Computed properties of CsKNaP (P-3m1)

The starting structure is a guess, made by putting other elements into another crystal's structure, and relaxing or resizing it with learned potentials.

Method
Structure relaxed by HSE06 in our DFT code. Also run on that structure: r2SCAN+D3(BJ) (GPAW). Relaxed separately: r2SCAN (our DFT code) and the machine-learned potential MACE-MPA-0.

Computing times, on virtual CPUs of a shared AMD EPYC server
Method | k-points | One run
HSE06 (our DFT code) | 6×6×3 | 32 s on 4 CPUs
r2SCAN (our DFT code) | 6×6×3 | 33 s on 1 CPU
r2SCAN+D3(BJ) (GPAW) | 6×6×3 | not given
DSH (VASP) | 4×4×1 | not given
MACE-MPA-0 | n/a | under 1 s on 1 CPU
One run is the wall time to compute the 8-atom cell from scratch, at fixed geometry with those k-points, plus any analysis of its bands, orbitals and charges, which differs between methods. One run of DSH (VASP) leaves out the run for its permittivity.

The formation energy's elemental references include orthorhombic P.

Structure
The crystal is trigonal (P-3m1). Its primitive cell in POSCAR format:
CsKNaP
1.0
5.1885 0 0
-2.5943 4.4934 0
0 0 12.6466
Na P K Cs
2 2 2 2
Direct
0 0 0.2998
0 0 0.7002
0.3333 0.6667 0.7042
0.6667 0.3333 0.2958
0.3333 0.6667 0.4266
0.6667 0.3333 0.5734
0.3333 0.6667 0.1323
0.6667 0.3333 0.8677

Properties
Property | Method and value
Band gap (eV) | HSE06 gives 0.75, r2SCAN gives 0.76, r2SCAN+D3(BJ) gives 0.55
Formation energy (eV/atom) | HSE06 gives −0.283, r2SCAN gives −0.386, MACE-MPA-0 gives −0.263
Volume per atom (Å³) | HSE06 gives 36.86, r2SCAN gives 35.01, MACE-MPA-0 gives 35.93
Bulk modulus (GPa) | MACE-MPA-0 gives 14
Harmonic-mean electron mass (m_e) | r2SCAN gives 0.192
Shear modulus (GPa) | MACE-MPA-0 gives 9

In HSE06 the gap is direct. The hybrid DSH in the program VASP disagrees on the band gap, giving 1.16 eV. Local-orbital LDA in the program SIESTA disagrees on the volume per atom, giving 31.17 Å³.

Stability
At 0 K, HSE06 finds no imaginary vibration at the zone centre.